Relaxed point defects in InGa3AsSb3 (P63mc)

Each is one defect in a periodic cell, named by the atoms that it adds and removes. Nearby atoms may have rearranged, and its site needn't be the most stable one. Unless it was free, the lattice is the bulk crystal's, which may come from another functional.

One interstitial As atom (As7Ga18In6Sb18, charge -3), loosely relaxed in r2SCAN+rVV10:
49
Lattice="8.5765 0 -7.1115 -4.2883 7.4275 -7.1115 4.2883 7.4275 7.1115" pbc="T T T"
Ga 2.65 6.433 -10.462
Sb 6.429 6.187 -8.102
Sb 4.339 9.946 -8.072
Sb 2.396 6.402 -7.869
Ga -2.059 8.619 -7.202
Ga 6.504 8.695 -7.199
Ga 4.359 4.845 -7.092
In 0.146 4.978 -7.018
In 8.625 4.971 -6.948
Ga 2.138 8.925 -6.837
In 4.415 12.431 -6.694
As 2.434 11.269 -5.228
Sb 8.7 12.421 -4.584
Sb 6.566 1.294 -4.503
Sb -2.233 8.574 -4.545
Sb 6.202 8.672 -4.549
As -0.073 4.654 -4.386
Sb 4.158 4.843 -4.443
As 8.25 5.004 -4.335
Sb 2.181 8.301 -4.263
As 4.97 12.786 -4.112
Ga 4.272 10.386 -3.756
Ga 2.495 13.341 -3.783
Ga -1.998 6.051 -3.662
Ga 10.301 6.078 -3.667
Ga 8.581 2.633 -3.608
Ga 1.872 5.837 -3.591
Ga 6.195 6.205 -3.54
In 0.004 9.856 -3.496
In 8.463 9.879 -3.466
In 4.258 2.296 -3.335
Sb 4.295 9.907 -1.076
Sb 2.193 13.569 -1.084
Sb 0.014 2.402 -0.966
Sb 2.272 6.152 -0.956
Sb 10.736 6.235 -1.034
Sb 6.444 6.184 -0.917
As -0.011 9.896 -0.813
As 8.593 9.904 -0.795
As 4.3 2.447 -0.691
Ga 2.093 8.69 -0.157
Ga 0.028 12.335 -0.17
Ga 6.486 8.711 -0.109
Ga 10.684 8.68 -0.059
Ga 4.371 4.829 0.164
Sb 2.046 8.527 2.525
Sb 6.357 8.474 2.563
Sb 4.003 5.083 2.784
Ga 4.186 9.714 3.486

One interstitial As atom (As7Ga18In6Sb18, charge +2, atomic moments summing to 0.6 μB), loosely relaxed in r2SCAN+rVV10:
49
Lattice="8.5765 0 -7.1115 -4.2883 7.4275 -7.1115 4.2883 7.4275 7.1115" pbc="T T T"
As 4.26 7.449 -10.033
Sb 2.275 6.255 -8.19
Sb 6.386 6.272 -8.139
Sb 4.314 9.883 -8.102
Ga 4.333 4.866 -7.173
Ga 2.079 8.736 -7.179
Ga 6.583 8.771 -7.202
In 0.065 4.949 -7.02
In 8.617 5.029 -6.983
In 4.248 12.404 -6.941
Sb 6.383 8.73 -4.55
Sb 4.339 4.951 -4.522
Sb 2.127 8.531 -4.542
Sb -2.287 8.598 -4.456
Sb 8.534 12.458 -4.462
Sb 6.508 1.122 -4.447
As 0.191 4.795 -4.399
As 8.513 5.19 -4.365
As 3.967 12.198 -4.345
Ga -1.842 5.941 -3.691
Ga 6.033 13.319 -3.727
Ga 8.545 2.876 -3.626
Ga 2.138 6.08 -3.614
Ga 10.618 6.201 -3.56
Ga 6.422 6.263 -3.619
Ga 4.196 9.84 -3.611
Ga 2.04 13.539 -3.565
In -0.008 9.875 -3.353
In 4.295 2.45 -3.291
In 8.59 9.885 -3.305
Sb 0.028 2.481 -0.952
Sb 2.214 6.283 -0.981
Sb 6.384 6.253 -0.972
Sb 4.355 9.838 -0.97
Sb 10.774 6.192 -0.911
Sb 2.139 13.683 -0.93
As 4.275 2.527 -0.673
As 8.649 9.884 -0.683
As 0.09 9.966 -0.732
Ga 10.757 8.678 -0.051
Ga 2.191 1.304 -0.04
Ga 4.288 4.947 -0.035
Ga 2.151 8.745 -0.028
Ga 6.561 8.71 -0.029
Ga 0.058 12.364 -0.031
Sb 4.161 4.979 2.612
Sb 6.459 8.564 2.611
Sb 2.199 8.667 2.619
Ga 4.362 9.875 3.503

One interstitial As atom (As7Ga18In6Sb18, charge -2, atomic moments summing to 0.5 μB), loosely relaxed in r2SCAN+rVV10:
49
Lattice="8.5765 0 -7.1115 -4.2883 7.4275 -7.1115 4.2883 7.4275 7.1115" pbc="T T T"
Ga 2.604 6.424 -10.556
Sb 6.427 6.199 -8.089
Sb 4.319 9.923 -8.039
Sb 2.351 6.349 -7.947
Ga -2.067 8.637 -7.19
Ga 6.517 8.703 -7.192
Ga 4.351 4.865 -7.1
In 0.112 4.964 -7.024
In 8.613 4.957 -6.939
Ga 2.113 8.838 -6.898
In 4.412 12.438 -6.75
As 2.42 11.206 -5.172
Sb 8.714 12.417 -4.583
Sb 6.561 1.325 -4.501
Sb -2.224 8.599 -4.531
Sb 6.247 8.666 -4.536
As -0.08 4.67 -4.39
Sb 4.178 4.885 -4.444
As 8.3 5.008 -4.321
Sb 2.202 8.279 -4.314
As 4.897 12.741 -4.121
Ga 2.445 13.355 -3.763
Ga 4.281 10.307 -3.737
Ga 8.588 2.647 -3.587
Ga 1.871 5.827 -3.581
Ga -1.999 6.072 -3.644
Ga 10.341 6.101 -3.638
Ga 6.252 6.193 -3.53
In 0.034 9.856 -3.501
In 8.491 9.887 -3.446
In 4.253 2.33 -3.34
Sb 4.29 9.882 -1.064
Sb 2.175 13.584 -1.073
Sb 0.01 2.406 -0.97
Sb 2.237 6.162 -0.959
Sb 10.766 6.247 -1.008
Sb 6.422 6.19 -0.889
As 0.002 9.902 -0.823
As 8.593 9.916 -0.785
As 4.296 2.453 -0.695
Ga 2.09 8.692 -0.142
Ga 6.494 8.722 -0.098
Ga 0.042 12.322 -0.149
Ga 10.68 8.704 -0.048
Ga 4.323 4.843 0.121
Sb 2.078 8.544 2.537
Sb 6.371 8.489 2.565
Sb 4.03 5.091 2.744
Ga 4.209 9.736 3.485

One interstitial Sb atom (As6Ga18In6Sb19, charge +1), relaxed in r2SCAN+rVV10:
49
Lattice="8.5765 0 -7.1115 -4.2883 7.4275 -7.1115 4.2883 7.4275 7.1115" pbc="T T T"
Ga 6.398 6.11 -10.669
Sb 2.264 6.175 -8.07
Sb 6.411 6.197 -8.017
Sb 4.319 9.889 -7.859
Ga 6.439 1.349 -7.054
Ga 4.329 4.829 -7.126
Ga 2.05 8.614 -7.073
Ga 6.585 8.689 -7.144
In 0.057 4.956 -6.969
In 8.618 4.985 -6.842
Sb 3.168 11.218 -5.213
As 4.292 13.559 -4.752
Sb 4.218 4.859 -4.486
Sb 6.446 8.484 -4.54
Sb 8.549 12.325 -4.489
Sb 6.59 1.245 -4.403
Sb 2.047 8.198 -4.432
Sb -2.269 8.604 -4.437
As -0.191 4.847 -4.343
As 8.577 4.96 -4.212
Ga 6.407 6.054 -3.645
Ga 4.232 9.44 -3.622
Ga 6.451 13.589 -3.59
Ga 8.596 2.623 -3.477
Ga 1.931 5.773 -3.526
In 4.265 2.323 -3.365
In 0.008 9.759 -3.392
In 8.549 9.8 -3.338
Sb 6.267 6.281 -1.03
Sb 11.101 6.361 -1.029
Sb 4.281 9.873 -1.025
Sb 0.008 2.496 -0.919
Sb 2.217 6.161 -0.919
Sb 2.16 13.667 -0.94
As 0.059 9.873 -0.773
As 4.293 2.419 -0.718
As 8.602 9.857 -0.714
In 8.727 5.332 -0.307
Ga 2.135 8.678 -0.086
Ga 6.474 8.74 -0.052
Ga 2.184 1.293 0.005
Ga 4.319 4.807 -0.027
Ga 0.133 12.236 -0.016
Sb 4.293 4.899 2.609
Sb 2.141 8.578 2.565
Sb 6.219 8.797 2.593
Ga 2.107 6.129 3.474
Ga 6.331 6.364 3.524
Ga 4.109 9.974 3.554

One interstitial Sb atom (As6Ga18In6Sb19, charge +3), relaxed in r2SCAN+rVV10:
49
Lattice="8.5765 0 -7.1115 -4.2883 7.4275 -7.1115 4.2883 7.4275 7.1115" pbc="T T T"
Sb 4.272 7.418 -9.898
Sb 2.206 6.208 -8.094
Sb 6.436 6.249 -8.066
Sb 4.327 9.899 -8.086
Ga 6.606 8.782 -7.174
Ga 4.334 4.85 -7.145
Ga 2.083 8.734 -7.145
In -0.041 4.893 -6.993
Sb 6.429 1.173 -4.484
Sb 4.306 4.967 -4.51
Sb -2.208 8.648 -4.487
Sb 2.131 8.561 -4.52
Sb 6.375 8.712 -4.542
Sb 8.524 12.376 -4.49
As 0.159 4.802 -4.384
As 8.512 5.185 -4.377
As 4.016 12.22 -4.377
Ga 8.536 2.863 -3.665
Ga -1.838 5.975 -3.654
Ga 6.045 13.357 -3.674
Ga 2.113 6.104 -3.62
Ga 6.41 6.248 -3.63
Ga 10.632 6.192 -3.604
Ga 4.213 9.86 -3.616
In 4.246 2.475 -3.3
In 8.583 9.828 -3.302
In 0.022 9.92 -3.339
Sb 0.035 2.434 -0.957
Sb 10.785 6.195 -0.957
Sb 2.224 6.282 -0.993
Sb 6.367 6.265 -0.991
Sb 4.36 9.818 -0.982
Sb 2.122 13.689 -0.958
As 4.302 2.524 -0.695
As 8.646 9.885 -0.696
As 0.101 9.971 -0.725
Ga 2.231 1.302 -0.065
Ga 10.739 8.668 -0.071
Ga 0.047 12.37 -0.059
Ga 4.295 4.939 -0.049
Ga 2.154 8.736 -0.037
Ga 6.566 8.715 -0.029
In 0.119 4.958 0.134
In 8.541 5.052 0.142
Sb 4.187 4.989 2.589
Sb 6.431 8.586 2.602
Sb 2.196 8.659 2.602
Ga 6.352 6.128 3.511
Ga 4.331 9.873 3.506

One interstitial Sb atom (As6Ga18In6Sb19, charge -1), loosely relaxed in r2SCAN+rVV10:
49
Lattice="8.5765 0 -7.1115 -4.2883 7.4275 -7.1115 4.2883 7.4275 7.1115" pbc="T T T"
Ga 6.364 6.142 -10.676
Ga 4.221 9.733 -10.643
Sb 2.216 6.203 -8.06
Sb 6.387 6.229 -8.044
Sb 4.354 9.809 -8.026
Ga -1.984 8.691 -7.156
Ga 2.121 8.708 -7.155
Ga 6.446 1.296 -7.061
Ga 4.316 4.859 -7.145
Ga 6.55 8.684 -7.042
In 4.387 12.363 -7.004
In 0.065 4.943 -6.896
As 7.387 4.065 -4.694
Sb 8.794 6.453 -4.582
Sb 4.043 4.96 -4.517
Sb -2.224 8.578 -4.514
Sb 2.141 8.706 -4.495
Sb 6.415 0.97 -4.44
Sb 6.203 8.658 -4.416
Sb 8.524 12.283 -4.416
As 4.203 12.368 -4.361
As -0.068 5.097 -4.272
Ga 1.989 6.251 -3.616
Ga 4.191 10.074 -3.595
Ga 6.291 13.375 -3.578
Ga 2.184 13.573 -3.593
Ga 0.153 2.762 -3.547
Ga 6.265 6.041 -3.548
In 4.277 2.405 -3.419
In 8.584 9.681 -3.383
In -0.08 9.843 -3.298
Sb 2.279 6.254 -0.995
Sb 4.34 9.866 -0.957
Sb 0.093 2.4 -0.933
Sb 6.459 6.194 -0.937
Sb 2.159 13.622 -0.926
As 4.342 2.492 -0.778
Sb 10.915 6.24 -0.849
As 0.058 9.881 -0.659
As 8.66 9.882 -0.741
Ga 4.346 4.895 -0.051
Ga 6.569 8.707 -0.066
Ga 2.184 8.696 0.019
In 0.064 4.97 0.08
Ga 0.094 12.287 0.061
Sb 4.359 4.921 2.613
Sb 6.343 8.624 2.584
Sb 2.449 8.814 2.66
Ga 2.507 6.35 3.664

One interstitial Sb atom (As6Ga18In6Sb19, charge +2, atomic moments summing to 0.5 μB), relaxed in r2SCAN+rVV10:
49
Lattice="8.5765 0 -7.1115 -4.2883 7.4275 -7.1115 4.2883 7.4275 7.1115" pbc="T T T"
Sb 4.271 7.429 -9.907
Sb 2.193 6.213 -8.125
Sb 6.44 6.237 -8.105
Sb 4.319 9.927 -8.096
Ga 4.328 4.868 -7.172
Ga 2.078 8.744 -7.182
Ga 6.593 8.773 -7.209
In -0.005 4.895 -6.979
In 4.249 12.451 -6.918
Sb 6.377 8.721 -4.561
Sb 6.452 1.165 -4.49
Sb 4.343 4.959 -4.523
Sb 2.126 8.541 -4.545
Sb -2.233 8.622 -4.486
Sb 8.531 12.405 -4.496
As 0.209 4.777 -4.377
As 8.525 5.211 -4.355
As 3.964 12.196 -4.334
Ga 8.544 2.881 -3.675
Ga -1.826 5.93 -3.709
Ga 6.031 13.338 -3.734
Ga 2.151 6.09 -3.626
Ga 10.635 6.207 -3.564
Ga 6.424 6.266 -3.627
Ga 4.197 9.836 -3.622
Ga 2.042 13.542 -3.57
In 0.007 9.889 -3.351
In 4.267 2.464 -3.304
In 8.576 9.863 -3.313
Sb 2.221 6.286 -0.991
Sb 6.385 6.256 -0.98
Sb 4.352 9.818 -0.982
Sb 0.028 2.462 -0.943
Sb 10.773 6.199 -0.917
Sb 2.134 13.687 -0.933
As 4.28 2.54 -0.691
As 8.635 9.889 -0.697
As 0.1 9.971 -0.732
Ga 2.213 1.31 -0.055
Ga 10.732 8.685 -0.066
Ga 0.054 12.369 -0.052
Ga 4.291 4.952 -0.043
Ga 2.154 8.742 -0.025
Ga 6.558 8.711 -0.027
In 0.099 4.991 0.156
Sb 4.171 4.983 2.605
Sb 6.441 8.568 2.612
Sb 2.201 8.669 2.621
Ga 4.354 9.866 3.517

One interstitial In atom (As6Ga18In7Sb18, charge +1), relaxed in r2SCAN+rVV10:
49
Lattice="8.5765 0 -7.1115 -4.2883 7.4275 -7.1115 4.2883 7.4275 7.1115" pbc="T T T"
In 4.265 7.417 -9.752
Sb 2.155 6.191 -8.07
Sb 6.463 6.22 -8.077
Sb 4.329 9.924 -8.089
Ga 4.326 4.882 -7.158
Ga 2.109 8.724 -7.167
Ga 6.58 8.755 -7.182
In -0.031 4.899 -6.955
In 4.271 12.456 -6.959
Sb 6.446 1.198 -4.505
Sb 4.315 4.983 -4.509
Sb -2.204 8.628 -4.514
Sb 2.131 8.58 -4.526
Sb 6.352 8.682 -4.541
Sb 8.546 12.396 -4.502
As 8.546 5.139 -4.357
As 4.071 12.257 -4.359
As 0.13 4.828 -4.347
Ga 8.554 2.773 -3.694
Ga -1.911 6.017 -3.684
Ga 6.128 13.43 -3.683
Ga 0.031 2.478 -3.585
Ga 2.114 6.113 -3.624
Ga 6.449 6.223 -3.627
Ga 10.643 6.191 -3.594
Ga 4.205 9.891 -3.617
Ga 2.091 13.538 -3.589
In 4.26 2.464 -3.363
In -0.014 9.892 -3.375
In 8.552 9.863 -3.36
Sb 2.232 6.251 -0.983
Sb 6.392 6.265 -0.984
Sb 4.328 9.827 -0.975
Sb 0.038 2.427 -0.94
Sb 10.785 6.223 -0.945
Sb 2.109 13.667 -0.941
As 0.076 9.948 -0.752
As 4.321 2.515 -0.744
As 8.617 9.909 -0.739
Ga 2.258 1.3 -0.057
Ga 4.32 4.919 -0.059
Ga 10.702 8.703 -0.056
Ga 2.137 8.718 -0.037
Ga 6.548 8.726 -0.033
Ga 0.029 12.34 -0.044
In 0.099 4.96 0.149
Sb 4.21 4.985 2.591
Sb 6.396 8.589 2.611
Sb 2.195 8.665 2.613

In in place of one As atom (As5Ga18In7Sb18, charge -2), relaxed in r2SCAN+rVV10:
48
Lattice="8.5765 0 -7.1115 -4.2883 7.4275 -7.1115 4.2883 7.4275 7.1115" pbc="T T T"
Sb 2.226 6.23 -8.066
Sb 6.432 6.239 -8.121
Sb 4.33 9.806 -8.012
Ga 4.359 4.911 -7.161
Ga 6.447 1.315 -7.092
Ga 2.105 8.719 -7.126
Ga 6.539 8.686 -7.092
In 8.631 4.991 -6.978
In 4.332 12.397 -7.01
In 0.038 4.973 -6.943
Sb 4.201 5.025 -4.512
Sb -2.245 8.589 -4.53
Sb 2.139 8.637 -4.481
Sb 6.325 8.621 -4.451
Sb 8.534 12.374 -4.471
Sb 6.458 1.139 -4.448
As -0.055 4.947 -4.319
In 8.539 4.937 -4.278
As 4.262 12.347 -4.348
Ga 8.537 2.468 -3.56
Ga -2.133 6.136 -3.641
Ga 2.006 6.137 -3.642
Ga 6.385 6.133 -3.567
Ga 4.253 9.98 -3.602
Ga 2.226 13.547 -3.605
Ga 6.302 13.514 -3.609
Ga 10.669 6.149 -3.549
In 4.273 2.484 -3.397
In 8.575 9.818 -3.377
In -0.082 9.887 -3.387
Sb 0.024 2.466 -1.009
Sb 2.233 6.235 -1.021
Sb 6.367 6.252 -0.91
Sb 10.85 6.278 -0.9
Sb 4.322 9.864 -0.942
Sb 2.131 13.672 -0.942
As 4.32 2.52 -0.751
As 0.015 9.917 -0.742
As 8.632 9.919 -0.735
Ga 2.231 1.329 -0.062
Ga 2.112 8.699 -0.051
Ga 4.302 4.92 0.019
Ga 6.553 8.726 -0.011
Ga 0.042 12.322 -0.004
Sb 2.222 8.617 2.601
Sb 6.367 8.624 2.627
Sb 4.302 5.022 2.669
Ga 4.259 9.973 3.47

In in place of one As atom (As5Ga18In7Sb18, charge -1, atomic moments summing to 0.6 μB), relaxed in r2SCAN+rVV10:
48
Lattice="8.5765 0 -7.1115 -4.2883 7.4275 -7.1115 4.2883 7.4275 7.1115" pbc="T T T"
Ga 4.271 9.887 -10.663
Sb 2.227 6.229 -8.058
Sb 6.438 6.223 -8.109
Sb 4.322 9.792 -8.014
Ga 4.359 4.902 -7.16
Ga 6.417 1.305 -7.113
Ga 2.095 8.716 -7.125
Ga 6.529 8.67 -7.093
In 0.033 4.968 -6.95
In 4.304 12.372 -6.989
Sb 6.456 1.146 -4.467
Sb 4.248 5.016 -4.515
Sb -2.239 8.573 -4.526
Sb 2.14 8.645 -4.487
Sb 6.313 8.639 -4.458
Sb 8.537 12.393 -4.476
As -0.032 4.936 -4.326
In 8.523 4.926 -4.268
As 4.249 12.368 -4.338
Ga 2.045 6.14 -3.67
Ga 0.001 2.556 -3.608
Ga -2.102 6.125 -3.638
Ga 4.243 9.998 -3.598
Ga 6.31 13.531 -3.597
Ga 2.213 13.572 -3.598
Ga 6.405 6.181 -3.524
In 4.287 2.485 -3.39
In 8.559 9.842 -3.382
In -0.082 9.872 -3.376
Sb 0.015 2.46 -0.977
Sb 2.245 6.241 -1.047
Sb 6.359 6.251 -0.887
Sb 10.811 6.253 -0.923
Sb 4.314 9.866 -0.947
Sb 2.113 13.66 -0.943
As 4.307 2.502 -0.752
As 0.003 9.9 -0.736
As 8.613 9.919 -0.742
Ga 2.223 1.307 -0.058
Ga 2.11 8.698 -0.062
Ga 4.29 4.898 0.004
Ga 6.539 8.73 -0.014
Ga 0.029 12.3 -0.015
In 0.096 5.005 0.136
Sb 4.288 4.997 2.648
Sb 2.214 8.65 2.594
Sb 6.373 8.638 2.623
Ga 2.15 6.209 3.544

One interstitial Ga atom (As12Ga37In12Sb36, charge +1), relaxed in r2SCAN+rVV10:
97
Lattice="0 0 14.223 12.8648 7.4275 0 0 14.855 0" pbc="T T T"
In 8.55 4.94 0.131
In 4.312 12.364 0.139
In 12.862 12.411 0.139
Sb 4.255 4.995 2.609
Sb 6.408 8.611 2.604
Sb 10.775 8.624 2.634
Sb 2.202 8.666 2.603
Sb 8.615 12.43 2.603
Sb 6.45 16.038 2.607
Sb 2.095 16.059 2.628
Sb 10.664 16.093 2.604
Sb 12.858 19.872 2.635
As 0.001 5.084 2.767
As 4.41 12.302 2.766
As 8.463 19.735 2.759
Ga 0.009 2.725 3.476
Ga 6.463 6.137 3.512
Ga 2.099 6.201 3.522
Ga 4.327 9.936 3.521
Ga 2.37 13.489 3.477
Ga 6.425 13.564 3.519
Ga 10.782 13.626 3.522
Ga 8.546 17.371 3.51
Ga 10.496 20.91 3.501
In 0.003 9.899 3.741
In 8.578 9.906 3.743
In 4.293 17.332 3.752
Ga 12.861 7.424 4.456
Sb 2.197 6.218 6.165
Sb 6.379 6.228 6.161
Sb 10.741 6.202 6.181
Sb 4.271 9.838 6.167
Sb 12.859 9.866 6.163
Sb 2.11 13.629 6.163
Sb 10.654 13.636 6.168
Sb 6.482 13.657 6.162
Sb 8.578 17.268 6.159
As 4.286 2.48 6.371
As 8.551 9.911 6.366
As 12.855 17.309 6.363
Ga 2.209 1.277 7.09
Ga 4.282 4.875 7.072
Ga 2.055 8.694 7.079
Ga 6.472 8.706 7.079
Ga 10.611 8.717 7.081
Ga 8.549 12.3 7.08
Ga 6.354 16.137 7.071
Ga 10.77 16.115 7.076
Ga 12.852 19.692 7.083
In 8.523 4.923 7.3
In 4.32 12.358 7.296
In 12.859 12.419 7.297
Sb 4.277 5.001 9.718
Sb 2.186 8.636 9.722
Sb 6.392 8.63 9.723
Sb 10.761 8.635 9.728
Sb 0 12.427 9.729
Sb 8.576 12.428 9.723
Sb 2.097 16.059 9.737
Sb 6.47 16.054 9.717
Sb 10.675 16.068 9.722
As 4.292 12.368 9.923
As 12.862 12.375 9.923
As 8.569 19.796 9.925
Ga 0.001 2.549 10.627
Ga 6.489 6.144 10.619
Ga 2.084 6.155 10.626
Ga 4.296 9.963 10.618
Ga 2.219 13.57 10.626
Ga 6.379 13.574 10.626
Ga 10.786 13.585 10.617
Ga 8.571 17.39 10.619
Ga 10.659 21.002 10.622
In 4.294 17.33 10.842
In 0.003 9.901 10.853
In 8.579 9.903 10.853
Sb 2.204 6.232 13.272
Sb 6.367 6.219 13.268
Sb 10.762 6.214 13.278
Sb 4.292 9.837 13.265
Sb 12.861 9.864 13.286
Sb 2.108 13.636 13.285
Sb 6.499 13.65 13.271
Sb 10.666 13.657 13.264
Sb 8.57 17.263 13.269
As 4.277 2.47 13.479
As -0.001 9.915 13.489
As 8.584 9.899 13.49
Ga 2.182 1.264 14.173
Ga 4.271 4.869 14.182
Ga 2.07 8.714 14.18
Ga 6.487 8.695 14.179
Ga 10.658 8.692 14.181
Ga 8.58 12.3 14.18
Ga 6.348 16.128 14.181
Ga 10.771 16.132 14.18
Ga 12.855 19.747 14.181

Sb in place of one In atom (As12Ga36In11Sb37, charge +2), relaxed in r2SCAN+rVV10:
96
Lattice="0 0 14.223 12.8648 7.4275 0 0 14.855 0" pbc="T T T"
Ga 4.32 4.821 0.019
Ga 10.573 8.707 0.021
Ga 2.041 8.77 0.018
Ga 8.534 12.24 0.023
Ga 2.269 16.137 0.021
Ga 10.816 16.189 0.019
Sb 0.001 4.959 0.141
In 8.58 4.957 0.182
In 4.291 12.39 0.183
Sb 4.31 4.994 2.648
Sb 6.376 8.636 2.633
Sb 10.731 8.616 2.649
Sb 2.185 8.665 2.648
Sb 6.474 16.059 2.634
Sb 10.667 16.09 2.647
Sb 12.856 19.863 2.638
Sb 8.538 12.415 2.651
Sb 2.116 16.049 2.651
As 4.28 12.378 2.814
As 12.86 12.375 2.823
As 8.572 19.802 2.813
Ga 2.129 6.181 3.508
Ga 6.52 6.16 3.542
Ga 12.858 9.917 3.504
Ga 4.303 9.992 3.542
Ga 2.21 13.557 3.546
Ga 10.733 13.601 3.504
Ga 8.558 17.416 3.542
Ga 6.344 13.586 3.55
Ga 10.65 20.983 3.552
In 8.558 9.892 3.775
In 4.298 17.323 3.774
In 12.86 17.343 3.774
Sb 0.002 2.435 6.162
Sb 2.191 6.225 6.163
Sb 6.392 6.224 6.188
Sb 10.77 6.226 6.195
Sb 4.29 9.86 6.188
Sb 10.68 13.647 6.161
Sb 2.103 13.654 6.192
Sb 6.482 13.654 6.193
Sb 8.584 17.284 6.188
As 4.297 2.484 6.396
As 0.003 9.92 6.396
As 8.57 9.908 6.396
Ga 2.203 1.286 7.074
Ga 4.284 4.886 7.075
Ga 2.072 8.712 7.074
Ga 6.481 8.704 7.089
Ga 10.647 8.714 7.073
Ga 8.572 12.309 7.073
Ga 6.37 16.138 7.091
Ga 10.785 16.131 7.073
Ga 12.863 19.749 7.094
In 0.001 4.959 7.279
In 8.576 4.956 7.302
In 4.288 12.386 7.305
Sb 2.085 1.208 9.733
Sb 4.279 5.008 9.733
Sb 2.184 8.637 9.732
Sb 6.368 8.632 9.736
Sb 10.752 8.633 9.73
Sb 8.561 12.431 9.731
Sb 6.475 16.059 9.738
Sb 10.663 16.063 9.732
Sb 12.854 19.868 9.741
As 8.567 4.949 9.936
As 4.278 12.378 9.938
As 12.858 12.378 9.924
Ga 2.069 6.15 10.607
Ga 6.494 6.15 10.637
Ga 10.65 6.151 10.639
Ga 4.283 9.978 10.637
Ga 12.853 9.986 10.597
Ga 2.205 13.577 10.639
Ga 6.361 13.58 10.64
Ga 10.788 13.568 10.597
Ga 8.57 17.405 10.636
In 4.284 2.474 10.83
In 8.564 9.899 10.831
In 12.859 17.333 10.831
Sb 6.371 6.213 13.29
Sb 10.781 6.246 13.289
Sb 2.263 6.264 13.299
Sb 4.273 9.849 13.289
Sb 12.856 9.784 13.297
Sb 6.51 13.646 13.29
Sb 2.103 13.675 13.291
Sb 10.609 13.676 13.297
Sb 8.602 17.272 13.288
As 0.002 9.942 13.466
As 8.541 9.888 13.467
As 4.318 17.32 13.466
Ga 6.46 8.69 14.214
Ga 0.001 12.334 14.219
Ga 6.387 16.128 14.216

Sb in place of one Ga atom (As12Ga35In12Sb37, charge +2), relaxed in r2SCAN+rVV10:
96
Lattice="0 0 14.223 12.8648 7.4275 0 0 14.855 0" pbc="T T T"
In 0.023 4.959 0.11
In 8.584 4.974 0.183
In 4.283 12.385 0.185
Sb 4.283 4.986 2.62
Sb 2.209 8.637 2.609
Sb 6.368 8.639 2.617
Sb 10.763 8.606 2.608
Sb 8.41 12.308 2.578
Sb 2.109 16.057 2.62
Sb 6.473 16.052 2.613
Sb 10.697 16.247 2.585
Sb 12.837 19.861 2.618
As 0.123 4.873 2.776
As 8.56 4.955 2.815
As 4.261 12.371 2.816
Ga 6.486 6.154 3.542
Ga 4.295 9.981 3.547
Ga 2.192 13.571 3.542
Sb 10.765 13.579 3.54
Ga 2.142 6.19 3.571
Ga 12.857 9.887 3.563
Ga 6.296 13.603 3.57
Ga 8.508 17.432 3.566
Ga 10.642 20.987 3.554
In 8.588 9.804 3.79
In 0.092 9.933 3.792
In 4.295 17.319 3.757
Sb 0.005 2.407 6.196
Sb 2.223 6.245 6.201
Sb 6.392 6.226 6.182
Sb 10.78 6.225 6.19
Sb 4.302 9.859 6.186
Sb 2.109 13.663 6.183
Sb 6.469 13.665 6.197
Sb 8.57 17.3 6.196
As 4.302 2.487 6.378
As 0.034 9.936 6.402
As 8.58 9.882 6.4
Sb 10.658 13.663 6.376
Ga 4.306 4.878 7.095
Ga 2.096 8.721 7.111
Ga 6.484 8.695 7.1
Ga 10.66 8.695 7.11
Ga 0.01 12.339 7.101
Ga 8.494 12.261 7.104
Ga 2.228 16.136 7.093
Ga 6.364 16.146 7.107
Ga 10.792 16.233 7.1
In 0.073 4.923 7.31
In 8.578 4.979 7.307
In 4.275 12.381 7.306
Sb 2.088 1.204 9.735
Sb 4.277 5.003 9.738
Sb 2.19 8.63 9.748
Sb 6.367 8.632 9.741
Sb 10.759 8.622 9.748
Sb 6.463 16.06 9.746
Sb 10.664 16.07 9.746
Sb 12.849 19.867 9.743
Sb 8.555 12.427 9.751
As 8.563 4.951 9.932
As 4.271 12.376 9.93
As 12.86 12.368 9.94
Ga 2.079 6.147 10.642
Ga 6.488 6.148 10.64
Ga 4.284 9.981 10.642
Ga 12.858 9.961 10.638
Ga 2.201 13.576 10.641
Ga 6.343 13.579 10.636
Ga 10.781 13.574 10.613
Ga 8.557 17.411 10.633
Ga 10.643 20.995 10.65
In 0.008 9.909 10.842
In 8.567 9.886 10.845
In 4.275 2.475 10.854
Sb 0.017 2.411 13.291
Sb 2.229 6.243 13.289
Sb 6.399 6.232 13.29
Sb 10.782 6.232 13.294
Sb 4.307 9.864 13.29
Sb 2.109 13.662 13.291
Sb 6.472 13.664 13.287
Sb 10.685 13.66 13.282
Sb 8.578 17.3 13.287
As 4.301 2.492 13.486
As 0.022 9.927 13.48
As 8.584 9.908 13.48
Ga 8.572 12.317 14.118
Ga 10.795 16.153 14.119
Ga 2.225 1.283 14.195
Ga 4.304 4.886 14.193
Ga 2.091 8.723 14.183
Ga 6.499 8.712 14.19
Ga 10.657 8.715 14.182
Ga 0.007 12.325 14.191
Ga 6.369 16.145 14.187
